Relaxed structures: amorphous SiO2/HfO2 with an oxide layer of 50% Ba and 50% Eu

Each slab has the added oxide between SiO2 below and HfO2 above. Learned potentials melted, quenched and relaxed it. DFT then relaxed only its middle, for up to 12 steps.

A slab (Ba4Eu4Hf24O106Si24), relaxed in r2SCAN:
162
Lattice="10.5 0 0 0 10.5 0 0 0 29" pbc="T T F"
O 0.8 4.905 5.021
O 2.121 7.28 5.005
O 3.674 9.359 5.31
O 4.831 1.484 5.415
O 0.813 2.128 5.366
O 10.127 7.461 5.376
O 3.021 3.514 5.482
Si 0.868 6.426 5.589
O 6.137 9.443 5.645
Si 1.425 3.586 5.769
O 0.05 10.174 5.779
Si 4.831 10.38 5.889
Si 3.241 7.932 5.977
Si 4.372 2.923 6.17
O 5.405 4.219 6.155
O 4.287 6.705 6.161
Si 9.913 8.779 6.33
O 6.742 6.724 6.398
Si 0.687 0.964 6.516
Si 6.857 8.357 6.641
O 8.355 8.876 6.559
Si 5.452 5.758 6.768
O 1.055 6.288 7.207
O 2.126 0.716 7.259
O 1.073 3.748 7.345
O 2.691 8.242 7.494
O 4.603 10.493 7.481
O 10.264 1.556 7.74
O 4.023 2.496 7.713
O 0.096 8.623 7.792
Si 3.498 0.993 8.111
Si 1.317 7.613 8.097
O 6.269 8.581 8.127
O 5.309 5.519 8.375
Si 0.381 2.865 8.499
O 9.701 3.733 9.154
O 1.626 2.534 9.465
Si 6.126 9.249 9.631
O 6.332 0.362 9.733
O 3.294 0.594 9.659
O 1.261 7.216 9.67
O 3.856 3.898 9.836
Si 4.702 5.263 9.815
O 7.547 2.592 10.094
O 3.617 6.403 10.202
O 4.639 8.95 10.225
Si 9.036 3.067 10.484
Si 2.475 3.428 10.477
Si 2.105 6.322 10.736
O 7.158 8.626 10.768
Si 3.593 10.016 10.838
Si 6.626 1.517 10.891
O 1.61 4.768 10.859
O 5.88 5.287 10.904
O 10.035 1.973 11.046
O 5.334 2.386 11.414
O 2.271 9.272 11.425
O 8.983 4.203 11.636
O 2.732 2.564 11.825
O 8.364 6.711 11.948
Ba 9.515 10.249 11.893
O 4.113 0.298 12.151
O 7.291 0.914 12.197
Si 7.263 7.891 12.236
O 2.001 6.851 12.271
Si 4.138 1.917 12.411
Si 5.666 5.551 12.501
Si 8.484 5.277 12.695
O 5.863 7.184 12.702
Si 1.961 8.426 12.804
O 4.305 5.08 13.107
O 6.979 4.845 13.221
Ba 0.475 3.16 13.336
O 0.475 8.69 13.281
O 7.852 8.68 13.506
O 4.277 2.237 13.945
O 9.518 5.324 13.903
O 2.961 8.472 14.083
O 9.551 1.25 14.221
Ba 6.926 2.143 14.472
Eu 2.997 5.99 14.643
Eu 9.641 7.457 14.762
O 2.086 4.099 15.035
Ba 6.019 8.547 15.679
O 10.278 9.306 15.844
O 1.495 0.932 15.897
Eu 3.11 2.429 15.941
Hf 10.008 0.699 16.02
O 1.163 6.863 15.953
Eu 1.978 9.103 16.094
O 4.941 0.945 16.204
O 4.282 6.644 16.309
O 8.164 7.066 16.315
O 8.244 1.605 16.607
Hf 1.07 6.139 17.832
O 3.239 9.78 17.837
O 2.766 4.83 17.886
O 6.424 4.942 17.984
O 9.779 5.072 17.952
O 6.183 7.414 18.05
O 6.458 10.028 18.034
O 9.673 0.067 18.135
Hf 4.687 0.711 18.108
Hf 7.993 6.338 18.103
O 3.448 2.26 18.287
Hf 4.497 6.243 18.274
Hf 7.88 1.006 18.446
O 0.028 7.694 18.433
O 2.627 7.293 18.468
O 6.063 2.021 18.861
O 0.918 2.677 19.247
O 8.367 2.653 19.464
Hf 2.64 3.633 19.488
O 8.176 7.799 19.513
Hf 9.837 9.152 19.536
Hf 6.519 3.791 19.592
Hf 9.934 3.883 19.597
Hf 6.366 8.735 19.614
Hf 2.989 8.89 19.629
O 4.602 4.715 19.93
O 4.626 7.612 19.885
O 1.125 5.131 20.02
O 4.619 10.193 20.047
O 8.097 5.088 20.067
O 1.191 9.819 20.082
O 8.037 10.241 20.128
O 2.871 3.768 21.696
O 6.368 3.769 21.698
O 9.87 3.764 21.7
O 2.87 9.016 21.712
O 6.369 9.017 21.712
O 9.87 9.013 21.71
O 2.871 1.042 21.899
O 6.373 1.042 21.901
O 9.871 1.037 21.904
O 2.87 6.294 21.896
O 6.376 6.294 21.901
O 9.873 6.292 21.897
Hf 1.121 5.179 22.182
Hf 4.622 5.182 22.182
Hf 8.123 5.18 22.185
Hf 1.122 10.427 22.195
Hf 4.621 10.429 22.195
Hf 8.12 10.427 22.197
Hf 2.872 2.518 23.281
Hf 6.372 2.518 23.282
Hf 9.872 2.513 23.284
Hf 2.872 7.761 23.291
Hf 6.373 7.763 23.293
Hf 9.873 7.76 23.291
O 1.122 1.37 23.713
O 4.622 1.371 23.712
O 8.122 1.368 23.717
O 1.124 3.808 23.652
O 4.618 3.81 23.652
O 8.117 3.807 23.654
O 1.121 6.614 23.712
O 4.621 6.615 23.711
O 8.127 6.613 23.715
O 1.122 9.055 23.667
O 4.62 9.055 23.667
O 8.117 9.054 23.668

A slab (Ba4Eu4Hf24O106Si24), relaxed in r2SCAN:
162
Lattice="10.5 0 0 0 10.5 0 0 0 30" pbc="T T F"
O 8.537 1.519 5.494
O 7.627 9.33 5.53
O 7.318 6.586 5.596
O 9.685 7.836 5.726
O 0.241 3.421 5.836
O 8.149 4.062 5.769
O 1.026 5.926 6
O 5.529 4.662 6.141
Si 7.677 0.293 6.224
Si 9.214 2.897 6.153
Si 8.112 7.9 6.16
Si 7.079 5.138 6.33
O 2.837 4.144 6.388
Si 1.261 4.443 6.638
Si 0.442 7.311 6.579
O 6.146 0.677 6.658
O 1.574 8.473 6.844
Si 4.309 4.074 7.066
O 4.557 2.524 7.379
O 8.451 0.153 7.642
O 9.367 2.627 7.751
O 7.882 7.853 7.781
O 7.405 5.312 7.922
Si 5.653 1.527 7.977
O 10.353 6.924 8.029
O 3.285 7.091 8.142
Si 2.449 8.462 8.228
O 0.984 4.418 8.257
Si 8.473 1.536 8.511
O 4.376 4.827 8.501
O 7.002 2.208 8.58
O 3.362 9.729 8.576
Si 7.291 6.694 8.77
O 5.745 7.101 8.918
Si 4.351 6.326 9.077
O 5.214 0.655 9.279
Si 10.42 7.81 9.495
O 1.391 8.471 9.462
O 0.78 2.1 9.629
Si 0.643 3.741 9.641
O 9.319 8.97 9.894
Si 3.893 10.46 9.934
O 8.994 1.121 9.963
O 9.723 4.296 10.193
O 7.975 6.337 10.169
O 3.091 1.228 10.533
O 4.231 5.944 10.614
O 1.945 3.857 10.677
O 10.443 6.748 10.726
Si 1.865 2.201 10.865
Si 8.989 10.263 10.883
Si 9.263 5.671 10.987
O 3.959 9.336 11.119
Ba 6.796 3.688 11.529
O 7.54 10.49 11.581
O 10.058 10.205 12.07
Si 4.396 6.182 12.199
O 1.233 1.955 12.292
O 8.758 5.265 12.418
O 5.611 7.293 12.366
O 3.035 7.041 12.487
Si 3.248 8.665 12.467
O 1.829 9.308 12.686
O 5.925 1.771 12.9
O 4.731 4.817 12.965
Si 7.043 0.601 13.055
Si 0.4 9.714 13.376
Si 5.766 8.268 13.683
O 6.517 9.688 13.673
O 4.2 8.855 13.8
Si 1.268 2.018 13.907
O 8.172 1.124 14.06
O 0.876 0.468 14.322
O 10.274 8.573 14.292
O 2.761 2.37 14.426
O 0.256 3.008 14.658
Eu 4.921 3.232 14.681
O 6.591 7.424 14.743
Ba 9.669 5.978 14.829
O 6.878 4.063 15.308
Eu 8.765 2.581 15.812
Ba 8.125 9.417 15.923
Ba 2.598 9.209 16.069
Eu 6.299 6.055 16.44
O 4.076 4.059 16.614
Eu 2.233 2.678 16.685
O 9.593 0.79 16.76
O 3.589 0.92 16.794
O 9.709 4.348 16.761
O 4.585 7.549 16.806
O 8.47 7.066 17.139
O 8.46 2.473 18.446
O 0.595 2.503 18.473
O 5.642 2.462 18.539
O 0.43 9.343 18.457
O 3.131 9.376 18.517
O 8.409 9.535 18.546
O 5.653 9.583 18.544
O 5.732 5.865 18.564
O 3.136 5.956 18.599
Hf 4.294 0.709 18.739
O 3.159 2.572 18.687
Hf 9.761 4.117 18.71
O 0.208 6.016 18.678
Hf 9.587 0.713 18.76
Hf 4.308 7.719 18.776
Hf 9.577 7.78 18.764
Hf 4.288 4.249 18.872
O 8.098 4.49 19.834
Hf 6.975 2.495 19.985
Hf 6.953 9.557 20.043
Hf 1.713 6 20.108
O 8.083 7.588 20.077
Hf 1.716 9.428 20.073
O 2.853 0.681 20.218
O 8.085 0.784 20.236
Hf 1.764 2.47 20.176
Hf 6.873 6.005 20.193
O 2.813 7.715 20.327
O 2.854 4.262 20.385
O 0.337 0.73 20.479
O 5.596 0.757 20.515
O 0.332 4.147 20.536
O 5.594 4.221 20.542
O 5.571 7.738 20.494
O 0.286 7.781 20.561
O 1.474 2.477 22.204
O 6.721 2.482 22.183
O 1.472 5.982 22.207
O 6.719 5.986 22.186
O 1.473 9.484 22.206
O 6.719 9.493 22.182
O 4.192 2.485 22.387
O 9.446 2.479 22.392
O 4.19 5.986 22.384
O 9.447 5.983 22.394
O 4.19 9.485 22.385
O 9.446 9.482 22.39
Hf 0.064 0.731 22.686
Hf 5.309 0.736 22.666
Hf 0.061 4.231 22.689
Hf 5.308 4.236 22.667
Hf 0.062 7.733 22.689
Hf 5.307 7.737 22.665
Hf 2.728 2.482 23.786
Hf 7.969 2.48 23.772
Hf 2.729 5.983 23.787
Hf 7.97 5.984 23.773
Hf 2.728 9.483 23.787
Hf 7.97 9.484 23.771
O 6.677 0.74 24.143
O 6.676 4.237 24.14
O 6.677 7.742 24.136
O 1.433 0.735 24.163
O 3.877 0.732 24.204
O 9.119 0.73 24.205
O 1.431 4.233 24.163
O 3.876 4.235 24.201
O 9.116 4.23 24.204
O 1.433 7.735 24.163
O 3.877 7.733 24.203
O 9.117 7.734 24.206

A slab (Ba4Eu4Hf24O106Si24), relaxed in r2SCAN:
162
Lattice="10.5 0 0 0 10.5 0 0 0 29" pbc="T T F"
O 0.289 7.352 5.175
O 8.168 8.371 5.173
O 7.539 0.433 5.333
O 5.524 9.154 5.304
O 8.546 5.795 5.382
O 2.95 8.216 5.379
O 7.878 3.098 5.708
Si 9.219 7.242 5.707
Si 7.068 9.426 5.775
O 3.415 0.221 6.035
Si 4.06 9.236 6.034
O 9.895 1.526 6.102
O 10.325 4.081 6.08
Si 1.636 7.568 6.101
Si 8.265 1.59 6.21
O 1.94 2.366 6.228
Si 8.732 4.411 6.201
Si 0.412 2.685 6.644
O 2.099 6.208 6.874
Si 2.875 1.327 7.079
O 9.375 7.399 7.325
O 1.203 8.597 7.291
O 7.112 9.356 7.407
O 4.313 8.902 7.585
O 4.19 2.051 7.725
O 8.316 4.594 7.745
O 7.849 1.303 7.789
O 9.588 9.929 8.038
Si 10.303 8.498 8.088
O 1.874 0.763 8.269
O 0.317 2.795 8.273
O 5.764 4.244 8.274
O 3.12 4.274 8.299
Si 2.657 5.803 8.348
Si 8.041 10.284 8.374
Si 4.426 3.384 8.627
O 3.954 6.67 8.804
Si 7.254 4.316 8.939
Si 4.344 8.195 8.999
Si 0.903 1.669 9.281
O 1.532 5.949 9.474
O 10.436 8.058 9.626
O 7.599 2.98 9.711
O 5.777 8.276 9.785
O 7.515 10.27 9.93
O 3.217 8.844 9.967
O 7.322 5.511 10.074
O 10.257 0.994 10.162
O 4.636 3.107 10.244
O 1.878 2.449 10.374
Si 0.522 6.774 10.449
Si 6.323 9.468 10.739
O 9.82 5.76 10.788
O 5.009 10.388 11.038
Eu 8.494 1.865 11.206
Si 3.565 9.641 11.326
Si 8.34 5.468 11.352
O 2.371 0.197 11.612
O 1.281 7.258 11.746
Si 2.168 1.806 11.822
Si 5.013 2.907 11.828
O 8.377 4.063 12.149
O 6.272 1.94 12.224
O 6.954 9.047 12.153
O 3.572 2.327 12.431
O 7.905 6.623 12.43
Ba 3.404 6.126 12.495
O 3.705 8.729 12.625
O 5.344 4.251 12.718
O 0.871 1.95 12.79
Si 7.714 8.026 13.233
Ba 0.891 9.165 13.338
O 8.828 1.762 13.59
O 8.999 8.742 13.843
Eu 7.163 3.314 13.903
Si 10.355 1.997 14.098
O 1.419 5.991 14.347
Ba 5.044 9.987 14.445
O 6.668 7.809 14.466
O 2.48 3.597 14.629
O 10.387 3.56 14.658
Si 1.189 4.491 14.973
O 0.276 0.808 15.089
O 3.924 7.3 15.237
O 5.534 2.234 15.374
O 3.062 0.666 15.456
Eu 5.838 6.125 15.688
Hf 3.516 2.536 15.951
O 7.296 4.295 16.049
Hf 2.226 6.937 16.04
O 1.359 8.711 16.029
O 4.256 4.708 16.483
O 1.207 4.978 16.529
Ba 8.751 9.358 16.477
Hf 1.47 0.214 16.792
Hf 6.397 2.579 17.204
O 2.004 2.149 17.302
O 6.573 0.555 17.53
O 6.764 6.59 17.576
O 10.162 0.615 17.694
O 4.441 2.559 17.893
O 8.274 2.753 17.893
O 9.719 6.276 17.899
O 2.746 6.502 17.958
Hf 8.205 4.82 18.122
O 2.749 10.364 18.328
Hf 4.28 4.722 18.456
Hf 1.026 5.031 18.542
O 6.261 4.185 18.57
O 0.57 8.743 18.833
O 10.035 3.872 19.017
O 5.158 8.785 19.135
Hf 2.898 1.708 19.233
Hf 9.694 1.81 19.202
O 2.597 3.902 19.166
O 7.883 8.689 19.228
Hf 6.381 7.24 19.429
Eu 2.734 8.31 19.404
Hf 6.352 10.405 19.368
Hf 9.721 7.593 19.491
O 1.055 1.276 19.949
O 8.059 6.038 19.902
O 4.682 6.152 19.862
O 4.663 0.879 19.965
O 8.089 0.852 19.954
O 0.942 6.369 19.986
O 2.83 2.24 21.582
O 6.326 2.237 21.581
O 9.829 2.235 21.581
O 2.822 7.488 21.577
O 6.329 7.485 21.579
O 9.831 7.485 21.579
O 2.827 4.962 21.772
O 6.329 4.96 21.772
O 9.829 4.957 21.768
O 2.829 10.214 21.773
O 6.328 10.21 21.771
O 9.829 10.209 21.77
Hf 1.079 0.83 22.064
Hf 4.579 0.83 22.065
Hf 8.079 0.827 22.063
Hf 1.077 6.079 22.061
Hf 4.578 6.077 22.06
Hf 8.08 6.077 22.061
Hf 2.828 3.494 23.165
Hf 6.328 3.492 23.164
Hf 9.829 3.493 23.163
Hf 2.827 8.742 23.161
Hf 6.328 8.742 23.16
Hf 9.829 8.742 23.162
O 1.079 2.202 23.536
O 4.579 2.203 23.537
O 8.078 2.201 23.533
O 1.078 7.451 23.535
O 4.574 7.452 23.528
O 8.08 7.451 23.531
O 1.076 4.644 23.59
O 4.578 4.644 23.59
O 8.08 4.643 23.591
O 1.077 9.893 23.591
O 4.579 9.892 23.59
O 8.077 9.892 23.59

A slab (Ba4Eu4Hf24O106Si24), relaxed in r2SCAN:
162
Lattice="10.5 0 0 0 10.5 0 0 0 30" pbc="T T F"
O 8.62 4.161 5.444
O 5.714 4.137 5.636
O 0.747 5.16 5.602
O 2.702 7.331 5.729
O 5.277 7.773 5.915
O 3.892 2.138 6.064
Si 7.195 4.681 6.114
O 7.341 6.293 6.053
O 3.81 9.864 6.241
Si 10.064 4.243 6.263
Si 2.022 5.938 6.319
O 3.202 4.806 6.352
Si 4.367 3.67 6.486
Si 3.845 8.242 6.483
O 0.061 2.708 6.612
O 7.486 8.92 6.702
Si 6.628 7.547 6.769
O 9.301 0.423 6.882
Si 3.911 0.792 7.022
Si 8.727 9.537 7.533
O 9.757 8.275 7.615
Si 9.943 1.676 7.737
O 7.202 4.192 7.652
O 9.688 4.899 7.715
O 1.394 6.51 7.701
O 2.667 0.768 8.032
O 5.21 1.019 8.018
O 4.679 3.568 8.076
O 3.847 7.892 8.087
O 6.277 7.185 8.336
Si 0.535 7.675 8.422
Si 8.517 4.153 8.572
O 8.979 2.593 8.688
O 1.433 8.998 8.665
O 0.371 0.977 8.868
Si 5.148 2.332 9.004
O 8.257 10.079 8.983
Si 1.675 0.043 9.069
Si 4.896 7.31 9.194
O 6.518 2.689 9.795
O 10.469 7.09 9.824
O 8.276 5.034 9.851
O 4.093 6.047 9.877
O 4.052 2.094 10.154
O 5.375 8.123 10.527
O 2.247 0.021 10.587
Si 8.377 10.112 10.598
O 7.781 8.725 11.141
O 9.91 10.071 11.105
O 1.724 5.759 11.213
O 7.674 0.929 11.334
Si 6.948 2.387 11.326
Si 3.369 5.709 11.332
Si 0.357 6.602 11.313
Si 8.17 5.166 11.425
Si 4.038 2.614 11.684
O 3.766 4.178 11.723
Si 6.512 7.877 11.676
O 7.054 6.287 11.807
O 7.797 3.646 11.939
O 9.622 5.691 11.965
Si 2.592 0.172 12.188
O 5.584 2.276 12.243
O 0.448 7.895 12.293
O 2.935 1.767 12.482
O 3.827 6.648 12.512
Si 10.4 9.442 12.534
O 3.775 9.807 12.791
O 1.199 10.323 12.985
O 6.238 8.36 13.176
O 9.332 9.456 13.717
Eu 4.177 8.044 14.08
Ba 6.474 0.587 14.444
Ba 8.449 7.093 14.484
O 5.602 6.558 15.526
O 8.225 2.483 15.633
O 4.268 1.128 15.705
O 0.777 2.296 15.793
O 3.181 5.442 15.775
O 2.821 8.713 15.796
Ba 0.517 9.809 15.776
O 5.372 3.855 15.877
Si 4.719 5.314 16.142
O 8.411 5.22 16.174
O 5.717 9.251 16.167
Eu 2.805 2.727 16.365
O 0.179 7.085 16.401
Hf 7.234 3.794 16.723
Hf 3.863 10.107 16.89
Hf 9.796 2.383 17.035
O 7.988 7.737 17.2
Hf 6.035 7.622 17.283
Eu 2.236 6.944 17.361
O 2.269 0.766 17.503
O 10.011 0.532 17.727
Hf 9.538 6.188 17.735
O 10.316 4.21 17.831
O 5.045 5.624 17.772
O 4.155 8.196 18.002
O 7.801 2.451 18.069
O 2.741 4.186 18.213
O 1.243 8.983 18.543
O 4.551 0.074 18.726
O 7.802 5.245 18.69
O 0.826 6.195 18.984
Ba 8.034 9.958 19.111
Hf 1.052 0.567 19.249
O 5.125 2.851 19.39
O 10.356 2.325 19.454
Hf 4.326 4.602 19.525
O 6.247 7.753 19.487
Hf 1.075 4.041 19.609
O 9.254 7.45 19.614
O 2.377 2.087 19.906
Eu 8.249 3.307 19.991
Hf 4.335 8.774 19.983
Hf 7.625 6.508 20.237
O 2.822 7.511 20.19
Hf 0.82 7.981 20.15
Hf 4.219 1.306 20.262
O 10.217 9.968 20.464
O 2.704 4.771 20.641
O 9.697 4.819 20.623
O 6.156 5.074 20.619
O 2.822 10.17 20.591
O 5.842 10.296 20.695
O 0.922 3.445 22.213
O 7.929 3.445 22.213
O 4.421 3.45 22.211
O 0.925 8.694 22.221
O 4.424 8.699 22.218
O 7.933 8.694 22.222
O 0.921 0.722 22.416
O 4.423 0.724 22.41
O 7.925 0.721 22.415
O 0.924 5.973 22.414
O 4.425 5.977 22.406
O 7.926 5.973 22.41
Hf 2.675 4.862 22.694
Hf 6.174 4.863 22.694
Hf 9.675 4.86 22.699
Hf 2.671 10.111 22.703
Hf 6.173 10.111 22.703
Hf 9.675 10.108 22.707
Hf 0.922 2.2 23.801
Hf 4.422 2.2 23.795
Hf 7.923 2.197 23.799
Hf 0.925 7.445 23.805
Hf 4.426 7.447 23.8
Hf 7.928 7.444 23.804
O 2.673 1.054 24.225
O 6.171 1.054 24.223
O 9.671 1.052 24.229
O 2.671 3.495 24.169
O 6.171 3.494 24.165
O 9.672 3.493 24.174
O 2.678 6.3 24.222
O 6.175 6.3 24.221
O 9.674 6.298 24.227
O 2.673 8.743 24.177
O 6.176 8.742 24.174
O 9.678 8.741 24.183

A slab (Ba4Eu4Hf24O106Si24), relaxed in r2SCAN:
162
Lattice="10.5 0 0 0 10.5 0 0 0 29" pbc="T T F"
O 6.755 5.609 5.162
O 3.919 6.022 5.152
O 9.316 6.219 5.169
O 10.026 8.776 5.168
O 8.464 3.611 5.336
O 1.366 6.71 5.334
O 8.96 0.891 5.551
Si 8.218 5.173 5.735
Si 10.4 7.28 5.736
O 2.693 2.35 5.848
Si 5.292 5.45 5.835
O 5.055 3.831 5.903
O 0.951 0.298 6.016
Si 9.948 10.167 6.018
Si 2.692 6.386 6.186
Si 8.991 2.382 6.255
O 4.995 1.237 6.543
Si 4.161 2.634 6.52
O 0.071 2.704 6.527
Si 1.38 1.749 6.614
O 3.12 7.67 7.08
O 5.401 6.365 7.202
O 5.299 9.043 7.154
O 2.547 5.173 7.279
O 8.339 5.241 7.354
O 10.437 7.407 7.367
O 9.418 9.768 7.516
O 8.08 2.36 7.609
Si 5.199 0.071 7.669
Si 4.609 7.704 7.737
O 3.86 3.095 8.042
O 1.715 1.569 8.177
O 6.625 0.3 8.377
Si 9.597 8.398 8.366
O 3.906 0.121 8.647
Si 3.162 4.442 8.607
O 8.208 7.57 8.636
Si 8.342 5.941 8.795
Si 7.471 1.582 8.895
O 4.824 7.9 9.322
Si 2.781 1.062 9.353
O 6.233 2.533 9.374
O 4.031 5.518 9.477
O 7.132 5.292 9.631
O 1.971 4.129 9.676
O 9.674 5.768 9.695
O 10.422 8.311 9.76
O 8.392 1.056 10.065
O 3.677 2.072 10.336
O 1.897 0.143 10.366
Si 4.346 6.811 10.465
Si 5.26 2.439 10.662
Si 10.316 6.908 10.652
Ba 7.074 9.236 11.025
Si 1.665 4.546 11.239
Si 6.578 5.152 11.2
O 1.089 6.146 11.248
O 5.512 3.884 11.331
O 5.693 6.52 11.342
O 3.339 7.542 11.424
O 5.768 1.2 11.616
Ba 8.814 2.846 11.929
O 0.653 3.56 11.935
O 9.426 7.478 11.911
Si 1.631 10.37 11.932
O 7.755 5.042 12.214
O 2.884 4.756 12.3
O 0.385 0.794 12.44
O 1.131 8.854 12.376
O 2.95 0.266 12.781
Si 10.238 8.266 13.101
Hf 4.802 0.589 13.285
Eu 2.542 6.692 13.321
O 5.735 9.297 13.328
O 9.297 9.525 13.516
Si 10.126 0.422 13.869
O 9.166 1.646 14.203
O 4.827 2.361 14.177
Ba 2.066 3.061 14.192
O 0.331 7.331 14.246
O 4.266 6.871 14.801
O 0.782 0.191 14.949
Hf 5.167 8.577 15.172
O 4.8 0.088 15.297
O 1.77 5.478 15.317
O 9.404 4.482 15.656
Hf 5.086 1.933 16.122
Hf 10.383 6.122 16.058
O 8.836 7.519 16.183
Eu 9.367 2.361 16.358
O 3.236 2.367 16.548
O 3.534 8.666 16.49
O 8.069 0.443 16.811
O 6.78 2.805 16.787
Eu 1.37 9.555 16.76
Eu 3.175 6.281 16.887
O 6.149 8.485 16.886
Ba 7.242 5.5 17.183
O 1.107 7.23 17.406
Hf 8.167 8.965 17.445
O 0.44 1.048 17.611
O 1.012 3.689 17.729
O 4.657 4.81 17.724
O 5.435 0.727 17.841
O 10.075 9.221 17.963
O 9.662 5.611 18.105
Hf 4.459 9.512 18.137
Hf 2.141 2.085 18.222
O 2.796 0.038 18.29
Hf 7.232 1.543 18.454
O 8.828 2.841 18.612
O 3.829 7.546 18.901
O 8.328 7.672 18.968
Hf 10.277 7.428 19.205
O 8.234 0.05 19.311
Hf 10.356 4.096 19.281
Hf 10.179 0.335 19.447
O 3.3 2.905 19.545
Hf 4.836 3.982 19.519
O 5.717 8.916 19.777
O 0.712 2.176 19.931
O 6.193 2.597 19.857
O 0.778 5.783 20.019
O 5.755 5.977 19.957
Si 5.029 7.445 19.958
O 0.702 9.215 20.04
O 4.781 0.539 21.606
O 10.031 0.544 21.604
O 4.785 4.04 21.607
O 10.034 4.045 21.605
O 4.787 7.545 21.609
O 10.038 7.538 21.607
O 2.056 0.539 21.8
O 7.306 0.54 21.803
O 2.06 4.04 21.802
O 7.309 4.041 21.8
O 2.065 7.539 21.8
O 7.312 7.538 21.802
Hf 0.942 2.29 22.087
Hf 6.191 2.291 22.09
Hf 0.944 5.791 22.09
Hf 6.195 5.79 22.091
Hf 0.945 9.288 22.087
Hf 6.193 9.289 22.091
Hf 3.527 0.538 23.189
Hf 8.776 0.54 23.188
Hf 3.527 4.037 23.19
Hf 8.779 4.04 23.19
Hf 3.53 7.538 23.192
Hf 8.781 7.539 23.19
O 2.378 2.287 23.616
O 4.819 2.289 23.559
O 7.628 2.292 23.617
O 10.069 2.292 23.556
O 2.381 5.79 23.62
O 4.822 5.787 23.56
O 7.632 5.789 23.619
O 10.073 5.79 23.562
O 2.38 9.288 23.616
O 4.822 9.291 23.564
O 7.631 9.288 23.617
O 10.071 9.292 23.555

A slab (Ba4Eu4Hf24O106Si24), relaxed in r2SCAN:
162
Lattice="10.5 0 0 0 10.5 0 0 0 30" pbc="T T F"
O 10.09 9.16 5.444
O 9.346 1.275 5.528
O 10.116 6.56 5.514
O 9.196 4.045 5.66
O 2.081 8.043 5.754
Si 0.441 7.893 6.025
O 7.469 5.895 6.194
Si 9.2 10.285 6.22
Si 9.087 5.543 6.305
O 4.703 9.292 6.344
O 7.614 9.796 6.316
Si 9.341 2.633 6.449
O 5.853 1.203 6.51
O 4.55 5.86 6.501
Si 3.198 8.731 6.826
Si 6.062 10.117 6.856
O 5.995 3.833 6.971
Si 6.083 5.442 6.967
O 8.076 2.392 7.429
O 0.166 2.857 7.351
O 2.293 9.936 7.42
Si 6.465 2.39 7.453
O 10.027 10.475 7.625
Si 3.392 6.002 7.702
O 0.282 7.858 7.667
O 1.754 5.787 7.768
O 9.614 5.577 7.882
O 3.493 7.612 7.979
Si 1.002 10.329 8.32
O 6.267 6.156 8.411
Si 0.398 6.431 8.477
O 6.15 9.936 8.472
O 3.85 4.76 8.672
O 1.461 1.271 8.901
Si 0.568 2.601 8.893
O 6.029 2.026 8.971
O 1.468 3.763 9.557
O 0.98 9.366 9.587
Si 6.299 0.569 9.659
Si 6.71 6.685 9.848
O 9.785 2.415 9.934
O 8.139 7.491 9.869
Si 2.944 4.324 9.982
O 0.116 6.549 10.048
O 7.771 0.609 10.414
O 5.558 7.69 10.427
O 4.976 0.292 10.536
O 2.478 5.631 10.82
O 3.72 3.227 10.872
Si 9.434 7.368 10.855
O 6.87 5.466 10.954
Si 9.131 1.358 11.079
Si 0.944 9.534 11.194
O 10.471 0.475 11.504
O 9.99 8.678 11.531
O 2.378 10.455 11.625
O 1.86 8.144 11.682
Si 3.995 0.006 11.783
Si 5.225 7.781 12.016
O 9.012 6.356 12.076
Si 2.416 6.716 12.067
O 8.681 2.176 12.409
Si 7.462 5.921 12.429
O 4.048 6.73 12.383
Si 3.889 2.851 12.47
Ba 0.152 4.227 12.497
O 4.681 9.21 12.483
O 4.222 1.28 12.759
O 6.538 7.226 12.793
O 5.178 3.628 13.077
O 2.552 3.28 13.254
O 1.803 6.026 13.368
O 7.638 4.9 13.638
Eu 7.015 2.691 14.13
Ba 1.225 1.038 14.244
Eu 4.061 5.245 14.244
O 4.58 7.303 15.131
O 7.363 7.779 15.309
O 5.549 9.754 15.479
Si 5.863 8.204 15.631
O 5.652 2.063 15.775
O 2.844 0.96 15.996
O 9.795 1.066 15.979
O 7.96 3.416 15.981
Eu 7.982 5.739 15.967
O 0.165 4.024 16.062
O 5.598 5.109 16.053
O 2.867 5.174 16.052
O 9.92 6.914 16.193
Hf 0.984 5.839 16.539
Hf 4.598 0.604 16.604
Hf 9.501 2.595 17.087
Hf 4.227 6.354 17.096
Ba 9.301 9.277 17.152
O 2.431 7.384 17.324
O 5.732 7.786 17.265
Ba 2.397 3.034 17.738
Eu 6.201 3.365 17.652
O 4.591 1.849 18.204
O 7.693 5.162 18.173
O 0.834 5.194 18.346
O 4.376 4.833 18.435
O 1.066 10.027 18.446
O 7.183 10.142 18.428
O 8.028 2.192 18.495
O 4.215 9.885 18.468
O 0.191 2.13 18.696
Hf 2.437 8.732 18.93
Hf 5.965 8.749 19.09
O 4.25 7.384 19.409
O 7.415 7.559 19.692
O 1.135 7.577 19.867
Hf 0.838 0.786 20.02
Hf 7.58 0.905 20.003
Hf 7.74 5.706 20.04
Hf 4.281 0.974 20.096
O 2.558 1.931 20.096
Hf 4.258 5.626 20.241
Hf 0.78 5.753 20.204
O 5.978 2.026 20.34
O 9.449 0.084 20.528
O 2.57 9.93 20.645
O 2.493 4.849 20.67
O 6.038 4.886 20.661
O 9.49 4.973 20.653
O 5.917 9.977 20.686
O 0.743 0.806 22.31
O 4.254 0.801 22.315
O 7.754 0.805 22.312
O 0.738 6.054 22.307
O 4.254 6.05 22.309
O 7.742 6.056 22.31
O 0.743 3.53 22.501
O 4.246 3.524 22.499
O 7.744 3.529 22.503
O 0.749 8.78 22.497
O 4.251 8.777 22.502
O 7.75 8.778 22.507
Hf 2.495 4.644 22.788
Hf 5.995 4.647 22.793
Hf 9.492 4.648 22.791
Hf 2.5 9.896 22.794
Hf 6.002 9.896 22.796
Hf 9.499 9.9 22.794
Hf 0.744 2.063 23.892
Hf 4.247 2.063 23.894
Hf 7.746 2.062 23.893
Hf 0.746 7.314 23.887
Hf 4.248 7.31 23.891
Hf 7.748 7.31 23.895
O 2.497 0.771 24.261
O 6.003 0.772 24.265
O 9.499 0.772 24.268
O 2.495 3.212 24.319
O 5.992 3.214 24.322
O 9.494 3.214 24.32
O 2.496 6.021 24.253
O 5.997 6.021 24.267
O 9.493 6.022 24.263
O 2.497 8.46 24.319
O 5.997 8.462 24.324
O 9.502 8.463 24.32
